Relaxed point defects in MgLi2SnSe4 (Aem2)

Each is one defect in a periodic cell, named by the atoms that it adds and removes. Nearby atoms may have rearranged, and its site needn't be the most stable one. Unless it was free, the lattice is the bulk crystal's, which may come from another functional.

One interstitial Li atom (Li25Mg12Se48Sn12, charge +1), relaxed in r2SCAN+rVV10:
97
Lattice="0 12.605 -5.7543 8.4132 0 11.5087 8.4132 0 -11.5087" pbc="T T T"
Se 8.384 10.508 -15.798
Se 10.545 12.558 -12.907
Mg 8.399 4.165 -11.569
Mg 8.4 8.42 -11.55
Li 12.612 12.563 -11.443
Se 8.341 6.281 -10.064
Se 4.26 10.51 -10.114
Se 8.436 2.118 -10.009
Se 8.415 10.503 -10.035
Se 12.707 10.461 -10.037
Sn 6.249 2.111 -8.61
Li 10.632 2.053 -8.612
Sn 10.446 6.187 -8.608
Li 6.166 6.302 -8.604
Li 12.621 8.401 -8.641
Sn 6.245 10.515 -8.61
Li 10.543 10.598 -8.604
Se 6.276 0.024 -7.163
Se 6.274 4.194 -7.156
Se 10.545 8.337 -7.189
Se 6.29 8.423 -7.169
Se 6.271 12.592 -7.154
Se 10.533 4.151 -7.13
Mg 8.404 0.001 -5.783
Mg 8.391 8.417 -5.756
Li 4.213 0.011 -5.684
Li 4.205 4.208 -5.686
Mg 8.379 4.174 -5.749
Li 12.623 4.169 -5.666
Li 4.206 8.411 -5.701
Li 12.619 8.401 -5.596
Se 4.164 2.111 -4.351
Se 12.557 2.058 -4.355
Se 4.265 6.313 -4.36
Se 12.663 6.278 -4.358
Se 4.148 10.509 -4.361
Se 12.577 10.521 -4.356
Se 8.389 2.082 -4.254
Se 8.442 6.301 -4.288
Se 8.411 10.512 -4.281
Sn 2.177 2.109 -2.854
Sn 10.569 2.108 -2.855
Li 14.61 2.139 -2.884
Li 2.212 6.292 -2.884
Sn 6.264 6.301 -2.877
Li 10.628 6.307 -2.857
Sn 14.661 6.301 -2.865
Sn 2.149 10.5 -2.879
Li 6.201 10.505 -2.885
Sn 10.58 10.52 -2.863
Li 14.61 10.515 -2.855
Li 6.188 2.105 -2.846
Se 2.144 0.025 -1.402
Se 10.55 0.039 -1.378
Se 14.709 0.054 -1.382
Se 2.139 4.197 -1.401
Se 6.28 4.234 -1.406
Se 10.545 4.194 -1.406
Se 14.671 4.222 -1.411
Se 2.111 8.407 -1.432
Se 6.302 8.393 -1.429
Se 10.561 8.432 -1.416
Se 14.681 8.388 -1.416
Se 6.282 12.599 -1.402
Li 4.206 8.4 -0.07
Mg 0.035 0.03 0.003
Mg 8.401 0.011 -0.02
Mg 8.413 4.196 -0.024
Mg 8.428 8.389 -0.044
Li 4.205 0.019 0.077
Li 12.617 0.016 0.079
Li 4.218 4.233 0.069
Li 12.611 4.214 0.069
Li 12.62 8.412 0.065
Se 4.255 2.129 1.407
Se 12.678 2.114 1.394
Se 12.567 6.314 1.396
Se 8.488 10.527 1.445
Se 8.419 2.101 1.493
Se 4.119 6.34 1.473
Se 8.409 6.306 1.471
Sn 6.245 2.082 2.902
Li 10.635 2.111 2.882
Li 6.282 6.2 2.905
Sn 10.579 6.303 2.895
Li 10.662 10.517 2.907
Sn 6.381 10.618 2.899
Se 10.568 0.001 4.338
Se 10.555 4.219 4.344
Se 10.535 8.393 4.339
Se 6.282 8.469 4.318
Se 6.273 4.152 4.378
Mg 8.436 0.045 5.701
Mg 8.428 4.193 5.73
Mg 8.435 8.391 5.752
Se 8.411 2.108 7.246
Se 8.418 6.297 7.226

Li in place of one Mg atom (Li25Mg11Se48Sn12, charge -1), relaxed in r2SCAN+rVV10:
96
Lattice="0 12.605 -5.7543 8.4132 0 11.5087 8.4132 0 -11.5087" pbc="T T T"
Se 8.397 10.535 -15.824
Se 10.552 12.573 -12.931
Mg 8.425 8.403 -11.563
Mg 8.428 4.16 -11.532
Li 12.615 12.598 -11.455
Se 8.433 2.073 -10.068
Se 8.401 6.304 -10.056
Se 4.246 10.507 -10.12
Se 12.673 10.496 -10.124
Se 8.422 10.507 -10.048
Sn 6.305 2.107 -8.666
Li 10.584 2.088 -8.645
Li 6.203 6.296 -8.63
Sn 10.566 6.299 -8.635
Sn 6.248 10.513 -8.635
Li 10.632 10.504 -8.636
Se 6.275 0.032 -7.181
Se 6.271 4.184 -7.174
Se 10.553 4.22 -7.173
Se 6.275 8.425 -7.182
Se 10.545 8.381 -7.173
Se 6.275 12.589 -7.169
Se 14.725 12.59 -7.135
Mg 8.413 -0.001 -5.818
Mg 8.404 4.199 -5.809
Mg 8.408 8.405 -5.798
Li 4.212 0.013 -5.703
Li 4.204 4.201 -5.703
Li 12.625 4.206 -5.698
Li 4.2 8.418 -5.701
Li 12.634 8.408 -5.707
Li 4.166 12.596 -5.723
Se 4.151 2.11 -4.367
Se 12.579 2.103 -4.362
Se 4.255 6.308 -4.369
Se 12.672 6.306 -4.36
Se 4.153 10.505 -4.352
Se 12.572 10.512 -4.365
Se 8.403 2.099 -4.294
Se 8.427 6.301 -4.294
Se 8.401 10.506 -4.292
Li 6.191 2.1 -2.881
Sn 10.576 2.097 -2.88
Li 2.205 6.303 -2.876
Sn 6.251 6.304 -2.878
Li 10.628 6.306 -2.872
Sn 14.679 6.303 -2.876
Sn 2.11 10.5 -2.911
Li 6.191 10.506 -2.873
Sn 10.579 10.515 -2.875
Li 14.657 10.516 -2.895
Sn 2.172 2.052 -2.838
Li 14.626 2.054 -2.847
Se 2.095 0.02 -1.386
Se 10.545 0.019 -1.418
Se 2.13 4.187 -1.438
Se 6.279 4.222 -1.42
Se 10.55 4.182 -1.422
Se 14.701 4.223 -1.424
Se 2.142 8.422 -1.426
Se 6.279 8.383 -1.42
Se 10.542 8.427 -1.422
Se 14.691 8.387 -1.419
Se 10.542 12.595 -1.417
Mg 8.41 0.004 -0.042
Li 12.65 0.013 0.03
Li 4.19 4.198 0.046
Mg 8.416 4.203 -0.042
Mg 8.409 8.425 -0.03
Li 12.618 8.409 0.05
Li 12.629 4.199 0.055
Li 4.201 8.402 0.054
Se 4.252 2.096 1.389
Se 12.675 2.106 1.399
Se 4.158 6.296 1.393
Se 12.567 6.308 1.388
Se 8.424 2.103 1.464
Se 8.401 6.306 1.452
Se 8.412 10.507 1.468
Sn 6.245 2.1 2.882
Li 10.636 2.11 2.88
Li 6.203 6.312 2.881
Sn 10.569 6.317 2.88
Sn 6.237 10.56 2.918
Li 10.614 10.559 2.902
Se 6.284 0.019 4.337
Se 6.284 4.189 4.333
Se 10.545 4.232 4.33
Se 6.282 8.425 4.317
Se 10.541 8.395 4.333
Mg 8.412 0.004 5.736
Mg 8.418 4.191 5.725
Mg 8.398 8.448 5.732
Se 8.413 2.104 7.219
Se 8.426 6.306 7.201
Li 8.411 0.004 11.472
